Relaxed structures from a DFT study of the aqueous cleavage of the Si-N bond of SiF2-NH in the ring SiF2NH(SiH2NH)2 (a cluster model of silicon nitride) by water; 3 further explicit waters

They can include metastable forms and fragments. Learned potentials proposed many of the starting structures.

The reactants' complex (2 F, 15 H, 3 N, 4 O and 3 Si atoms, singlet), relaxed in B3LYP-D4 in a continuum of water:
27
pbc="F F F"
F -2.328 -2.522 -1.597
Si -1.429 -1.401 -0.862
F -2.58 -0.317 -0.532
N -0.262 -0.756 -1.89
Si 1.473 -0.813 -1.792
N 1.846 -1.22 -0.146
Si 0.953 -2.217 0.961
N -0.724 -2.011 0.544
O 0.204 2.917 -0.817
O 1.478 1.466 1.123
O -2.205 2.436 0.422
O -0.93 1.037 2.434
H -0.62 -0.334 -2.751
H 2.021 -1.81 -2.747
H 2.047 0.508 -2.133
H 2.855 -1.241 0.035
H 1.341 -3.647 0.868
H 1.193 -1.767 2.351
H -1.373 -2.472 1.189
H 0.505 3.837 -0.776
H 0.752 2.433 -0.146
H 1.667 0.594 0.718
H 0.669 1.306 1.667
H -2.577 1.683 -0.066
H -1.383 2.669 -0.077
H -1.458 1.537 1.762
H -1.134 0.105 2.259

The products' complex (2 F, 15 H, 3 N, 4 O and 3 Si atoms, singlet), relaxed in B3LYP-D4 in a continuum of water:
27
pbc="F F F"
F 0.002 1.173 -0.283
Si -0.702 1.41 1.308
F -1.345 1.575 2.883
N -2.27 1.289 0.585
Si -2.588 0.93 -1.065
N -2.015 -0.628 -1.614
Si -0.449 -1.18 -1.969
N 0.425 -1.762 -0.458
O 0.111 2.866 1.482
O 2.896 0.247 1.409
O 3.244 -1.562 -0.609
O 0.153 0.007 1.761
H 1.466 -1.795 -0.598
H -2.022 1.95 -1.975
H -4.063 0.886 -1.226
H -2.731 -1.358 -1.615
H 0.432 -0.159 -2.55
H -0.504 -2.407 -2.789
H 0.127 -2.705 -0.177
H 0.637 3.105 0.706
H 0.276 -1.138 0.368
H -3.071 1.325 1.214
H 1.929 0.161 1.587
H 3.225 -0.884 0.114
H 3.541 -1.083 -1.398
H -0.035 -0.302 2.66
H 3.328 0.037 2.25

An intermediate (2 F, 15 H, 3 N, 4 O and 3 Si atoms, singlet), relaxed in B3LYP-D4 in a continuum of water:
27
pbc="F F F"
F -1.55 1.302 -0.218
Si -1.24 -0.357 0.091
F -0.932 -2.07 0.413
N -0.136 -0.007 1.407
Si 1.211 -1.025 1.623
N 1.939 -1.373 -0.049
Si 0.863 -1.68 -1.531
N -0.452 -0.602 -1.455
O 0.702 2.727 -0.948
O -4.693 1.264 1.248
O -2.882 -0.594 0.318
O 2.945 1.161 -0.678
H 0.014 0.976 1.632
H 0.99 -2.349 2.224
H 2.291 -0.306 2.33
H 2.467 -0.49 -0.286
H 0.582 -3.123 -1.502
H 1.739 -1.342 -2.673
H -0.402 0.201 -2.082
H 0.734 3.547 -0.431
H -0.123 2.282 -0.666
H 2.649 -2.117 0.027
H -4.046 0.613 0.888
H -3.124 -1.501 0.554
H 2.145 1.742 -0.733
H -5.181 1.577 0.473
H 3.49 1.547 0.024

An intermediate (2 F, 15 H, 3 N, 4 O and 3 Si atoms, singlet), relaxed in B3LYP-D4 in a continuum of water:
27
pbc="F F F"
F 2.171 1.054 -1.638
Si 1.454 0.425 -0.297
F 2.771 -0.612 -0.049
N 1.674 1.205 1.227
Si 1.143 2.596 2.101
N -0.499 2.887 1.643
Si -1.338 1.963 0.476
N -0.093 1.627 -0.781
O -1.531 -4.07 -1.19
O -2.029 -1.4 -1.651
O 0.992 -3.442 -0.305
O 0.388 -0.82 -0.546
H 2.402 0.718 1.754
H 1.301 2.293 3.547
H 1.94 3.821 1.821
H -0.934 3.757 1.954
H -2.448 2.748 -0.101
H -1.81 0.637 0.919
H -0.51 1.188 -1.611
H -1.799 -3.142 -1.408
H -1.547 -4.543 -2.036
H 0.285 2.52 -1.122
H -2.721 -1.05 -1.07
H 1.087 -3.743 0.611
H 0.104 -3.771 -0.596
H -1.178 -1.1 -1.244
H 0.724 -1.744 -0.409

An intermediate (2 F, 15 H, 3 N, 4 O and 3 Si atoms, singlet), relaxed in B3LYP-D4 in a continuum of water:
27
pbc="F F F"
F 1.32 -0.546 2.712
Si 0.785 -0.458 1.119
F 0.859 -2.092 0.998
N -0.736 0.314 1.48
Si -1.256 1.683 0.523
N 0.12 2.541 -0.087
Si 1.715 1.955 -0.438
N 2.05 0.565 0.545
O 0.169 -0.521 -0.734
O -1.952 -1.991 -1.192
O -2.831 -1.622 1.349
O 1.932 -1.388 -2.507
H -0.812 0.513 2.48
H -2.152 1.224 -0.567
H -2.046 2.576 1.407
H -0.088 3.47 -0.46
H 1.858 1.643 -1.885
H 2.718 3.002 -0.114
H 2.786 0.725 1.233
H -0.662 -1.063 -0.926
H 0.859 -0.84 -1.389
H -2.392 -1.95 -0.304
H -2.571 -1.566 -1.805
H -2.607 -2.35 1.949
H -2.105 -0.957 1.468
H 2.429 -2.156 -2.182
H 2.608 -0.711 -2.675

A reactant or product on its own (2 F, 9 H, 3 N, 1 O and 3 Si atoms, singlet), relaxed in B3LYP-D4 in a continuum of water:
18
pbc="F F F"
N -0.81 0.38 1.944
Si -1.548 -1.008 1.16
N -0.504 -1.641 -0.056
Si -0.059 -0.923 -1.562
N 1.361 0.087 -1.497
Si 1.542 1.589 -0.753
O 0.287 2.02 0.143
F 1.774 2.776 -1.815
F 2.923 1.618 0.078
H -0.026 0.157 2.565
H -1.462 0.965 2.475
H -2.793 -0.48 0.56
H -1.836 -2.108 2.111
H 0.048 -2.454 0.227
H -1.213 -0.085 -1.958
H 0.246 -1.976 -2.553
H 2.202 -0.316 -1.916
H -0.131 1.398 0.846
